Relaxed structures from a DFT study of the reaction SiH2* → SiH* + H* (decomposition of an adsorbed fragment; the group's H moves to a surface Ge atom that is bonded to its site) bridging neighbouring atoms of two dimers in one row (Ge and Ge) on otherwise clean Ge(001)-2×1

They can include metastable forms and reference structures, such as a clean host or a free molecule. Learned potentials proposed many of the starting structures, and made any amorphous part.

A slab (Ge112H34Si), relaxed in r2SCAN+rVV10 with the first 64 atoms held:
147
Lattice="16.001 0 0 0 16.001 0 0 0 25" pbc="T T F"
H 2 0.829 6
H 6 0.829 6
H 10.001 0.829 6
H 14.001 0.829 6
H 2 3.171 6
H 6 3.171 6
H 10.001 3.171 6
H 14.001 3.171 6
H 2 4.829 6
H 6 4.829 6
H 10.001 4.829 6
H 14.001 4.829 6
H 2 7.171 6
H 6 7.171 6
H 10.001 7.171 6
H 14.001 7.171 6
H 2 8.83 6
H 6 8.83 6
H 10.001 8.83 6
H 14.001 8.83 6
H 2 11.172 6
H 6 11.172 6
H 10.001 11.172 6
H 14.001 11.172 6
H 2 12.83 6
H 6 12.83 6
H 10.001 12.83 6
H 14.001 12.83 6
H 2 15.172 6
H 6 15.172 6
H 10.001 15.172 6
H 14.001 15.172 6
Ge 2 2 7
Ge 6 2 7
Ge 10.001 2 7
Ge 14.001 2 7
Ge 2 6 7
Ge 6 6 7
Ge 10.001 6 7
Ge 14.001 6 7
Ge 2 10.001 7
Ge 6 10.001 7
Ge 10.001 10.001 7
Ge 14.001 10.001 7
Ge 2 14.001 7
Ge 6 14.001 7
Ge 10.001 14.001 7
Ge 14.001 14.001 7
Ge 0 2 8.414
Ge 4 2 8.414
Ge 8.001 2 8.414
Ge 12.001 2 8.414
Ge 0 6 8.414
Ge 4 6 8.414
Ge 8.001 6 8.414
Ge 12.001 6 8.414
Ge 0 10.001 8.414
Ge 4 10.001 8.414
Ge 8.001 10.001 8.414
Ge 12.001 10.001 8.414
Ge 0 14.001 8.414
Ge 4 14.001 8.414
Ge 8.001 14.001 8.414
Ge 12.001 14.001 8.414
Ge 15.927 -0.001 9.827
Ge 4.06 4.002 9.828
Ge 7.981 4.007 9.833
Ge 12.043 4.008 9.84
Ge 15.978 4.001 9.826
Ge 4.008 7.993 9.815
Ge 7.945 7.998 9.814
Ge 12.047 7.982 9.8
Ge 15.947 7.998 9.821
Ge 4.057 12.01 9.812
Ge 7.992 12.005 9.822
Ge 12.084 12.015 9.805
Ge 15.995 12.004 9.822
Ge 4.019 15.995 9.838
Ge 7.94 15.998 9.838
Ge 11.987 15.995 9.845
Ge 1.961 0 11.144
Ge 2.024 3.998 11.144
Ge 1.973 8.003 11.148
Ge 10.006 7.974 11.089
Ge 2.037 12.005 11.144
Ge 10.06 12.066 11.109
Ge 10.009 4.019 11.188
Ge 9.946 15.969 11.205
Ge 6.028 3.993 11.344
Ge 14.018 3.993 11.336
Ge 5.967 7.99 11.303
Ge 13.984 7.995 11.324
Ge 6.015 12.032 11.304
Ge 14.041 12.011 11.319
Ge 13.955 15.991 11.336
Ge 5.98 15.977 11.358
Ge 10.107 10.007 12.35
Ge 1.989 2 12.534
Ge 1.983 5.999 12.531
Ge 2.019 10.005 12.534
Ge 1.987 14.003 12.539
Ge 9.988 2.006 12.555
Ge 9.944 6.054 12.59
Ge 9.932 13.97 12.634
Ge 5.966 10.011 12.701
Ge 5.989 1.989 12.805
Ge 13.984 1.992 12.799
Ge 5.967 6.009 12.797
Ge 13.995 5.997 12.794
Ge 14.023 10.003 12.762
Ge 13.966 13.993 12.805
Ge 6.027 13.978 12.851
Ge 8.167 10.043 13.739
Ge 0.074 1.865 14.131
Ge 3.897 2.12 14.132
Ge 11.894 2.092 14.144
Ge 3.887 5.867 14.132
Ge 11.899 5.85 14.145
Ge 0.079 6.128 14.135
Ge 0.097 9.878 14.114
Ge 3.936 10.136 14.134
Ge 11.924 10.183 14.05
Ge 3.905 13.863 14.129
Ge 0.066 14.127 14.128
Ge 8.071 1.821 14.15
Ge 8.015 6.085 14.214
Ge 11.891 13.815 14.171
Ge 8.084 13.961 14.287
Ge 0.973 3.993 14.92
Ge 3.016 8.009 14.909
Ge 11.144 8.044 14.883
Ge 0.983 12.005 14.917
Ge 10.993 15.949 14.923
Ge 3 15.988 14.918
Ge 8.984 3.943 14.971
Ge 8.699 8.24 15.329
Ge 8.838 11.769 15.352
Ge 3.365 3.993 15.747
Ge 0.623 8.011 15.734
Ge 3.377 12.001 15.75
Ge 0.61 15.994 15.742
Ge 11.38 3.975 15.754
Ge 11.378 11.923 15.778
Ge 8.628 15.953 15.767
H 6.515 9.94 16.826
Si 8.004 10.031 16.874
H 8.424 9.937 18.303

A slab (Ge112H36Si), relaxed in r2SCAN+rVV10 with the first 64 atoms held:
149
Lattice="16.001 0 0 0 16.001 0 0 0 25" pbc="T T F"
H 2 0.829 6
H 6 0.829 6
H 10.001 0.829 6
H 14.001 0.829 6
H 2 3.171 6
H 6 3.171 6
H 10.001 3.171 6
H 14.001 3.171 6
H 2 4.829 6
H 6 4.829 6
H 10.001 4.829 6
H 14.001 4.829 6
H 2 7.171 6
H 6 7.171 6
H 10.001 7.171 6
H 14.001 7.171 6
H 2 8.83 6
H 6 8.83 6
H 10.001 8.83 6
H 14.001 8.83 6
H 2 11.172 6
H 6 11.172 6
H 10.001 11.172 6
H 14.001 11.172 6
H 2 12.83 6
H 6 12.83 6
H 10.001 12.83 6
H 14.001 12.83 6
H 2 15.172 6
H 6 15.172 6
H 10.001 15.172 6
H 14.001 15.172 6
Ge 2 2 7
Ge 6 2 7
Ge 10.001 2 7
Ge 14.001 2 7
Ge 2 6 7
Ge 6 6 7
Ge 10.001 6 7
Ge 14.001 6 7
Ge 2 10.001 7
Ge 6 10.001 7
Ge 10.001 10.001 7
Ge 14.001 10.001 7
Ge 2 14.001 7
Ge 6 14.001 7
Ge 10.001 14.001 7
Ge 14.001 14.001 7
Ge 0 2 8.414
Ge 4 2 8.414
Ge 8.001 2 8.414
Ge 12.001 2 8.414
Ge 0 6 8.414
Ge 4 6 8.414
Ge 8.001 6 8.414
Ge 12.001 6 8.414
Ge 0 10.001 8.414
Ge 4 10.001 8.414
Ge 8.001 10.001 8.414
Ge 12.001 10.001 8.414
Ge 0 14.001 8.414
Ge 4 14.001 8.414
Ge 8.001 14.001 8.414
Ge 12.001 14.001 8.414
Ge 15.933 0 9.825
Ge 4.061 4.003 9.832
Ge 7.983 4.001 9.83
Ge 12.035 4.007 9.844
Ge 15.971 4.002 9.832
Ge 4.009 7.993 9.816
Ge 7.953 7.997 9.815
Ge 12.041 7.983 9.803
Ge 15.947 7.997 9.821
Ge 4.055 12.01 9.813
Ge 7.985 12.007 9.814
Ge 12.076 12.015 9.802
Ge 15.994 12.004 9.824
Ge 4.022 15.997 9.837
Ge 7.941 15.999 9.834
Ge 11.994 15.995 9.839
Ge 1.965 0.004 11.144
Ge 2.023 4.002 11.145
Ge 1.973 8.002 11.148
Ge 10.003 7.955 11.101
Ge 2.036 12.005 11.148
Ge 10.045 12.041 11.097
Ge 9.998 4.019 11.192
Ge 9.953 15.974 11.193
Ge 13.96 0.003 11.333
Ge 6.035 4.003 11.346
Ge 14.008 4.01 11.347
Ge 5.972 7.986 11.299
Ge 13.985 7.986 11.323
Ge 6.017 12.027 11.304
Ge 14.032 12.004 11.317
Ge 5.985 15.989 11.358
Ge 10.124 9.999 12.342
Ge 1.992 2.003 12.534
Ge 1.987 6.001 12.537
Ge 2.026 10.004 12.537
Ge 1.99 14.006 12.537
Ge 9.987 1.995 12.554
Ge 9.977 6.025 12.593
Ge 9.93 13.964 12.59
Ge 5.983 10.003 12.7
Ge 5.996 2 12.809
Ge 13.989 2 12.802
Ge 5.992 6.018 12.809
Ge 13.964 6.006 12.824
Ge 14.041 9.999 12.758
Ge 6.019 13.984 12.839
Ge 13.998 13.996 12.788
Ge 8.191 10.018 13.733
Ge 11.918 9.992 13.998
Ge 0.08 1.874 14.132
Ge 3.9 2.128 14.133
Ge 3.9 5.871 14.131
Ge 0.073 6.136 14.134
Ge 0.107 9.874 14.123
Ge 3.948 10.132 14.131
Ge 3.906 13.869 14.129
Ge 11.893 13.951 14.112
Ge 0.08 14.13 14.137
Ge 8.083 1.865 14.157
Ge 11.902 2.14 14.152
Ge 11.852 5.932 14.158
Ge 8.049 6.124 14.229
Ge 8.089 14.016 14.255
Ge 0.975 4.006 14.919
Ge 3.024 8.008 14.914
Ge 0.994 12.002 14.92
Ge 3.004 15.996 14.92
Ge 10.951 0.034 14.957
Ge 9.023 3.986 14.981
Ge 11.27 8.035 15.299
Ge 8.702 11.796 15.341
Ge 11.198 11.921 15.314
Ge 8.781 8.271 15.35
Ge 0.613 0.003 15.747
Ge 3.366 4.001 15.747
Ge 0.632 8.007 15.743
Ge 3.389 12.001 15.745
Ge 11.407 4.025 15.752
Ge 8.585 15.983 15.784
H 11.796 8.132 16.744
H 11.781 11.892 16.739
H 6.518 9.99 16.862
Si 8.009 10.017 16.891
H 8.448 10.019 18.316

A slab (Ge112H34Si), relaxed in r2SCAN+rVV10 with the first 64 atoms held:
147
Lattice="16.001 0 0 0 16.001 0 0 0 25" pbc="T T F"
H 2 0.829 6
H 6 0.829 6
H 10.001 0.829 6
H 14.001 0.829 6
H 2 3.171 6
H 6 3.171 6
H 10.001 3.171 6
H 14.001 3.171 6
H 2 4.829 6
H 6 4.829 6
H 10.001 4.829 6
H 14.001 4.829 6
H 2 7.171 6
H 6 7.171 6
H 10.001 7.171 6
H 14.001 7.171 6
H 2 8.83 6
H 6 8.83 6
H 10.001 8.83 6
H 14.001 8.83 6
H 2 11.172 6
H 6 11.172 6
H 10.001 11.172 6
H 14.001 11.172 6
H 2 12.83 6
H 6 12.83 6
H 10.001 12.83 6
H 14.001 12.83 6
H 2 15.172 6
H 6 15.172 6
H 10.001 15.172 6
H 14.001 15.172 6
Ge 2 2 7
Ge 6 2 7
Ge 10.001 2 7
Ge 14.001 2 7
Ge 2 6 7
Ge 6 6 7
Ge 10.001 6 7
Ge 14.001 6 7
Ge 2 10.001 7
Ge 6 10.001 7
Ge 10.001 10.001 7
Ge 14.001 10.001 7
Ge 2 14.001 7
Ge 6 14.001 7
Ge 10.001 14.001 7
Ge 14.001 14.001 7
Ge 0 2 8.414
Ge 4 2 8.414
Ge 8.001 2 8.414
Ge 12.001 2 8.414
Ge 0 6 8.414
Ge 4 6 8.414
Ge 8.001 6 8.414
Ge 12.001 6 8.414
Ge 0 10.001 8.414
Ge 4 10.001 8.414
Ge 8.001 10.001 8.414
Ge 12.001 10.001 8.414
Ge 0 14.001 8.414
Ge 4 14.001 8.414
Ge 8.001 14.001 8.414
Ge 12.001 14.001 8.414
Ge 15.935 0 9.823
Ge 4.062 4.003 9.83
Ge 7.983 4.002 9.83
Ge 12.033 4.008 9.846
Ge 15.973 4.002 9.83
Ge 4.009 7.992 9.815
Ge 7.954 7.998 9.819
Ge 12.04 7.983 9.806
Ge 15.946 7.997 9.82
Ge 4.056 12.01 9.811
Ge 7.987 12.006 9.817
Ge 12.076 12.016 9.805
Ge 15.994 12.003 9.822
Ge 4.023 15.997 9.836
Ge 7.942 15.998 9.834
Ge 11.993 15.994 9.839
Ge 1.966 0.001 11.143
Ge 2.024 4 11.143
Ge 1.972 7.999 11.145
Ge 10.007 7.958 11.112
Ge 2.036 12.002 11.145
Ge 10.049 12.047 11.108
Ge 9.998 4.024 11.197
Ge 9.954 15.972 11.193
Ge 13.963 0.004 11.328
Ge 6.033 4.001 11.344
Ge 14.011 4.007 11.342
Ge 5.969 7.983 11.299
Ge 13.986 7.985 11.324
Ge 6.014 12.029 11.304
Ge 14.034 12.004 11.316
Ge 5.984 15.988 11.356
Ge 10.111 10.005 12.36
Ge 1.993 2.001 12.533
Ge 9.985 1.997 12.548
Ge 1.988 5.999 12.535
Ge 2.025 10 12.535
Ge 1.992 14.003 12.534
Ge 9.967 6.037 12.611
Ge 9.922 13.963 12.605
Ge 5.97 10.002 12.693
Ge 5.998 1.999 12.808
Ge 13.99 1.999 12.798
Ge 5.992 6.014 12.808
Ge 13.971 6.002 12.818
Ge 14.041 9.999 12.758
Ge 6.019 13.986 12.839
Ge 14.005 13.999 12.781
Ge 8.166 10.019 13.736
Ge 11.934 9.986 14.021
Ge 0.08 1.873 14.129
Ge 3.903 2.131 14.132
Ge 11.899 2.13 14.138
Ge 3.899 5.872 14.127
Ge 0.075 6.135 14.131
Ge 0.106 9.872 14.118
Ge 3.944 10.133 14.13
Ge 3.904 13.871 14.126
Ge 11.911 13.941 14.115
Ge 0.082 14.131 14.133
Ge 8.084 1.861 14.152
Ge 11.869 5.918 14.158
Ge 8.036 6.127 14.246
Ge 8.078 14.017 14.265
Ge 3.005 -0.001 14.918
Ge 10.964 0.021 14.945
Ge 0.977 4.005 14.916
Ge 3.023 8.009 14.912
Ge 0.992 12.001 14.913
Ge 9.02 3.985 14.972
Ge 11.286 8.02 15.324
Ge 8.69 11.797 15.339
Ge 11.213 11.923 15.348
Ge 8.781 8.276 15.353
Ge 0.615 0.003 15.744
Ge 3.368 4.003 15.745
Ge 11.404 4.01 15.738
Ge 0.63 8.007 15.741
Ge 3.384 12.003 15.742
Ge 8.596 15.985 15.784
H 6.5 9.986 16.849
Si 7.991 10.02 16.887
H 8.422 10.028 18.315

A slab (Ge112H36Si), relaxed in r2SCAN+rVV10 with the first 64 atoms held:
149
Lattice="16.001 0 0 0 16.001 0 0 0 25" pbc="T T F"
H 2 0.829 6
H 6 0.829 6
H 10.001 0.829 6
H 14.001 0.829 6
H 2 3.171 6
H 6 3.171 6
H 10.001 3.171 6
H 14.001 3.171 6
H 2 4.829 6
H 6 4.829 6
H 10.001 4.829 6
H 14.001 4.829 6
H 2 7.171 6
H 6 7.171 6
H 10.001 7.171 6
H 14.001 7.171 6
H 2 8.83 6
H 6 8.83 6
H 10.001 8.83 6
H 14.001 8.83 6
H 2 11.172 6
H 6 11.172 6
H 10.001 11.172 6
H 14.001 11.172 6
H 2 12.83 6
H 6 12.83 6
H 10.001 12.83 6
H 14.001 12.83 6
H 2 15.172 6
H 6 15.172 6
H 10.001 15.172 6
H 14.001 15.172 6
Ge 2 2 7
Ge 6 2 7
Ge 10.001 2 7
Ge 14.001 2 7
Ge 2 6 7
Ge 6 6 7
Ge 10.001 6 7
Ge 14.001 6 7
Ge 2 10.001 7
Ge 6 10.001 7
Ge 10.001 10.001 7
Ge 14.001 10.001 7
Ge 2 14.001 7
Ge 6 14.001 7
Ge 10.001 14.001 7
Ge 14.001 14.001 7
Ge 0 2 8.414
Ge 4 2 8.414
Ge 8.001 2 8.414
Ge 12.001 2 8.414
Ge 0 6 8.414
Ge 4 6 8.414
Ge 8.001 6 8.414
Ge 12.001 6 8.414
Ge 0 10.001 8.414
Ge 4 10.001 8.414
Ge 8.001 10.001 8.414
Ge 12.001 10.001 8.414
Ge 0 14.001 8.414
Ge 4 14.001 8.414
Ge 8.001 14.001 8.414
Ge 12.001 14.001 8.414
Ge 15.933 0 9.826
Ge 4.061 4.003 9.832
Ge 7.983 4 9.83
Ge 12.035 4.007 9.844
Ge 15.97 4.002 9.833
Ge 4.009 7.993 9.816
Ge 7.953 7.997 9.815
Ge 12.042 7.983 9.803
Ge 15.947 7.997 9.822
Ge 4.055 12.009 9.813
Ge 7.985 12.007 9.813
Ge 12.078 12.015 9.801
Ge 15.995 12.003 9.824
Ge 4.022 15.997 9.837
Ge 7.942 15.999 9.834
Ge 11.994 15.995 9.839
Ge 1.966 -0.001 11.146
Ge 2.023 4 11.145
Ge 1.973 7.999 11.148
Ge 10.005 7.954 11.099
Ge 2.037 12.002 11.149
Ge 10.047 12.041 11.095
Ge 9.999 4.02 11.193
Ge 9.955 15.975 11.191
Ge 13.96 0.004 11.333
Ge 6.035 4.003 11.346
Ge 14.007 4.01 11.348
Ge 5.972 7.987 11.299
Ge 13.986 7.986 11.324
Ge 6.017 12.027 11.304
Ge 14.033 12.004 11.317
Ge 5.984 15.99 11.357
Ge 10.127 9.999 12.338
Ge 1.992 2 12.534
Ge 1.988 5.998 12.538
Ge 2.028 10 12.538
Ge 1.993 14.002 12.54
Ge 9.985 1.996 12.554
Ge 9.977 6.026 12.593
Ge 9.932 13.965 12.585
Ge 5.987 10.003 12.7
Ge 5.996 2.001 12.809
Ge 13.987 2.001 12.804
Ge 5.992 6.018 12.807
Ge 13.963 6.007 12.825
Ge 14.041 9.999 12.759
Ge 6.019 13.985 12.836
Ge 13.999 13.997 12.787
Ge 8.197 10.018 13.729
Ge 11.917 9.993 13.999
Ge 0.081 1.875 14.132
Ge 3.901 2.131 14.134
Ge 3.9 5.873 14.131
Ge 0.073 6.139 14.134
Ge 0.108 9.873 14.123
Ge 3.953 10.133 14.133
Ge 3.909 13.87 14.132
Ge 11.892 13.953 14.108
Ge 0.08 14.131 14.139
Ge 8.081 1.868 14.156
Ge 11.898 2.143 14.152
Ge 11.85 5.934 14.16
Ge 8.049 6.127 14.225
Ge 8.091 14.017 14.246
Ge 0.975 4.008 14.918
Ge 3.026 8.011 14.915
Ge 0.993 12.002 14.918
Ge 3.006 15.999 14.921
Ge 10.951 0.036 14.959
Ge 9.02 3.99 14.982
Ge 11.267 8.037 15.303
Ge 8.701 11.799 15.339
Ge 11.198 11.924 15.314
Ge 8.777 8.273 15.353
Ge 0.616 0.005 15.748
Ge 3.366 4.002 15.747
Ge 0.633 8.009 15.744
Ge 3.386 12.001 15.746
Ge 11.404 4.028 15.753
Ge 8.58 15.982 15.778
H 11.796 8.133 16.746
H 11.784 11.897 16.736
H 6.49 10.002 16.822
Si 7.981 10.024 16.881
H 8.388 10.031 18.316

A slab (Ge112H34Si), relaxed in r2SCAN+rVV10 with the first 64 atoms held:
147
Lattice="16.001 0 0 0 16.001 0 0 0 25" pbc="T T F"
H 2 0.829 6
H 6 0.829 6
H 10.001 0.829 6
H 14.001 0.829 6
H 2 3.171 6
H 6 3.171 6
H 10.001 3.171 6
H 14.001 3.171 6
H 2 4.829 6
H 6 4.829 6
H 10.001 4.829 6
H 14.001 4.829 6
H 2 7.171 6
H 6 7.171 6
H 10.001 7.171 6
H 14.001 7.171 6
H 2 8.83 6
H 6 8.83 6
H 10.001 8.83 6
H 14.001 8.83 6
H 2 11.172 6
H 6 11.172 6
H 10.001 11.172 6
H 14.001 11.172 6
H 2 12.83 6
H 6 12.83 6
H 10.001 12.83 6
H 14.001 12.83 6
H 2 15.172 6
H 6 15.172 6
H 10.001 15.172 6
H 14.001 15.172 6
Ge 2 2 7
Ge 6 2 7
Ge 10.001 2 7
Ge 14.001 2 7
Ge 2 6 7
Ge 6 6 7
Ge 10.001 6 7
Ge 14.001 6 7
Ge 2 10.001 7
Ge 6 10.001 7
Ge 10.001 10.001 7
Ge 14.001 10.001 7
Ge 2 14.001 7
Ge 6 14.001 7
Ge 10.001 14.001 7
Ge 14.001 14.001 7
Ge 0 2 8.414
Ge 4 2 8.414
Ge 8.001 2 8.414
Ge 12.001 2 8.414
Ge 0 6 8.414
Ge 4 6 8.414
Ge 8.001 6 8.414
Ge 12.001 6 8.414
Ge 0 10.001 8.414
Ge 4 10.001 8.414
Ge 8.001 10.001 8.414
Ge 12.001 10.001 8.414
Ge 0 14.001 8.414
Ge 4 14.001 8.414
Ge 8.001 14.001 8.414
Ge 12.001 14.001 8.414
Ge 15.936 0.001 9.823
Ge 4.061 4.003 9.831
Ge 7.982 4 9.829
Ge 12.035 4.007 9.843
Ge 15.972 4.002 9.831
Ge 4.006 7.992 9.814
Ge 7.954 7.998 9.818
Ge 12.039 7.984 9.805
Ge 15.945 7.998 9.821
Ge 4.054 12.01 9.812
Ge 7.985 12.006 9.816
Ge 12.076 12.016 9.803
Ge 15.994 12.002 9.824
Ge 4.023 15.997 9.836
Ge 7.944 15.998 9.836
Ge 11.993 15.994 9.841
Ge 1.967 0.001 11.144
Ge 2.023 4 11.144
Ge 1.971 7.999 11.147
Ge 10.006 7.956 11.11
Ge 2.035 12.001 11.147
Ge 10.047 12.042 11.102
Ge 9.997 4.018 11.189
Ge 9.955 15.971 11.2
Ge 13.964 0.009 11.327
Ge 6.034 4.001 11.345
Ge 14.01 4.01 11.344
Ge 5.968 7.982 11.294
Ge 13.982 7.985 11.325
Ge 6.015 12.027 11.304
Ge 14.032 12.004 11.317
Ge 5.984 15.99 11.356
Ge 10.118 10.007 12.358
Ge 1.994 2.001 12.534
Ge 1.987 5.998 12.537
Ge 2.024 10 12.537
Ge 1.993 14.003 12.536
Ge 9.988 1.999 12.555
Ge 9.978 6.021 12.593
Ge 9.922 13.954 12.606
Ge 5.971 9.999 12.692
Ge 5.998 2 12.809
Ge 13.991 2.004 12.8
Ge 5.99 6.016 12.806
Ge 13.966 6.004 12.821
Ge 14.038 9.999 12.761
Ge 6.015 13.986 12.837
Ge 14.011 14.003 12.777
Ge 8.171 10.011 13.731
Ge 11.923 10.007 14.027
Ge 0.082 1.876 14.13
Ge 3.903 2.131 14.134
Ge 11.904 2.147 14.148
Ge 3.899 5.873 14.13
Ge 0.073 6.138 14.133
Ge 0.105 9.873 14.122
Ge 3.946 10.133 14.132
Ge 3.905 13.871 14.129
Ge 11.915 13.956 14.111
Ge 0.084 14.133 14.136
Ge 8.083 1.862 14.156
Ge 11.854 5.923 14.155
Ge 8.047 6.113 14.223
Ge 8.075 14.025 14.264
Ge 3.006 -0.001 14.92
Ge 10.964 0.036 14.942
Ge 0.977 4.009 14.918
Ge 3.022 8.01 14.915
Ge 0.991 12.003 14.917
Ge 9.024 3.981 14.985
Ge 11.275 8.026 15.298
Ge 8.768 8.266 15.337
Ge 8.655 11.791 15.337
Ge 11.203 11.945 15.355
Ge 0.615 0.006 15.746
Ge 3.369 4.004 15.747
Ge 0.63 8.009 15.744
Ge 3.386 12.003 15.744
Ge 11.409 4.025 15.756
Ge 8.599 15.987 15.787
H 11.782 8.109 16.749
Si 8.106 10.008 16.91
H 8.711 10.017 18.285

A slab (Ge112H34Si), relaxed in r2SCAN+rVV10 with the first 64 atoms held:
147
Lattice="16.001 0 0 0 16.001 0 0 0 25" pbc="T T F"
H 2 0.829 6
H 6 0.829 6
H 10.001 0.829 6
H 14.001 0.829 6
H 2 3.171 6
H 6 3.171 6
H 10.001 3.171 6
H 14.001 3.171 6
H 2 4.829 6
H 6 4.829 6
H 10.001 4.829 6
H 14.001 4.829 6
H 2 7.171 6
H 6 7.171 6
H 10.001 7.171 6
H 14.001 7.171 6
H 2 8.83 6
H 6 8.83 6
H 10.001 8.83 6
H 14.001 8.83 6
H 2 11.172 6
H 6 11.172 6
H 10.001 11.172 6
H 14.001 11.172 6
H 2 12.83 6
H 6 12.83 6
H 10.001 12.83 6
H 14.001 12.83 6
H 2 15.172 6
H 6 15.172 6
H 10.001 15.172 6
H 14.001 15.172 6
Ge 2 2 7
Ge 6 2 7
Ge 10.001 2 7
Ge 14.001 2 7
Ge 2 6 7
Ge 6 6 7
Ge 10.001 6 7
Ge 14.001 6 7
Ge 2 10.001 7
Ge 6 10.001 7
Ge 10.001 10.001 7
Ge 14.001 10.001 7
Ge 2 14.001 7
Ge 6 14.001 7
Ge 10.001 14.001 7
Ge 14.001 14.001 7
Ge 0 2 8.414
Ge 4 2 8.414
Ge 8.001 2 8.414
Ge 12.001 2 8.414
Ge 0 6 8.414
Ge 4 6 8.414
Ge 8.001 6 8.414
Ge 12.001 6 8.414
Ge 0 10.001 8.414
Ge 4 10.001 8.414
Ge 8.001 10.001 8.414
Ge 12.001 10.001 8.414
Ge 0 14.001 8.414
Ge 4 14.001 8.414
Ge 8.001 14.001 8.414
Ge 12.001 14.001 8.414
Ge 15.935 0 9.824
Ge 4.058 4.002 9.826
Ge 7.983 4.001 9.823
Ge 12.047 4.005 9.835
Ge 15.977 4.001 9.826
Ge 4.002 7.994 9.813
Ge 7.961 8.002 9.822
Ge 12.033 7.992 9.815
Ge 15.941 7.999 9.822
Ge 4.05 12.008 9.81
Ge 7.991 12.003 9.819
Ge 12.069 12.007 9.818
Ge 15.986 12.002 9.822
Ge 4.02 15.998 9.834
Ge 7.946 15.999 9.834
Ge 12.002 15.997 9.836
Ge 1.966 0.002 11.145
Ge 2.024 4.001 11.143
Ge 1.969 8.001 11.147
Ge 10 7.987 11.14
Ge 2.03 12.005 11.142
Ge 10.036 12.032 11.134
Ge 10.007 4.011 11.166
Ge 9.963 15.982 11.184
Ge 13.967 -0.001 11.331
Ge 6.032 3.991 11.333
Ge 14.019 4.004 11.337
Ge 5.97 7.985 11.287
Ge 13.982 7.996 11.332
Ge 6.015 12.027 11.296
Ge 14.035 12.004 11.327
Ge 5.984 15.99 11.347
Ge 1.995 2.003 12.533
Ge 10.002 2.005 12.545
Ge 1.988 5.999 12.535
Ge 2.023 10.006 12.53
Ge 10.192 10.015 12.453
Ge 1.992 14.002 12.536
Ge 10.01 6.011 12.56
Ge 9.966 13.982 12.592
Ge 5.943 10.002 12.69
Ge 6.001 1.996 12.805
Ge 13.991 2 12.794
Ge 5.969 6.009 12.78
Ge 13.979 5.997 12.804
Ge 14.024 10.003 12.781
Ge 6.011 13.985 12.822
Ge 13.984 14.002 12.79
Ge 8.143 9.99 13.768
Ge 8.092 1.843 14.141
Ge 0.08 1.872 14.127
Ge 3.905 2.126 14.129
Ge 11.907 2.119 14.144
Ge 3.898 5.865 14.132
Ge 11.88 5.909 14.137
Ge 8.052 6.037 14.143
Ge 0.076 6.131 14.13
Ge 0.107 9.876 14.116
Ge 3.931 10.131 14.137
Ge 11.96 10.129 14.131
Ge 11.911 13.841 14.145
Ge 3.908 13.868 14.127
Ge 0.075 14.129 14.127
Ge 8.089 14.052 14.205
Ge 0.98 4.001 14.917
Ge 3.018 8.001 14.914
Ge 0.99 12.006 14.918
Ge 3.006 15.995 14.916
Ge 11.011 15.975 14.913
Ge 9.043 3.944 14.977
Ge 8.957 11.919 15.222
Ge 11.378 8.035 15.263
Ge 8.878 8.093 15.276
Ge 0.617 -0.001 15.738
Ge 3.372 3.993 15.747
Ge 0.629 8.007 15.735
Ge 3.388 12.005 15.749
Ge 11.429 4.014 15.75
Ge 11.458 11.96 15.774
Ge 8.635 15.976 15.756
H 6.425 9.95 16.236
Si 7.927 10.027 16.332
H 11.769 8.042 16.753
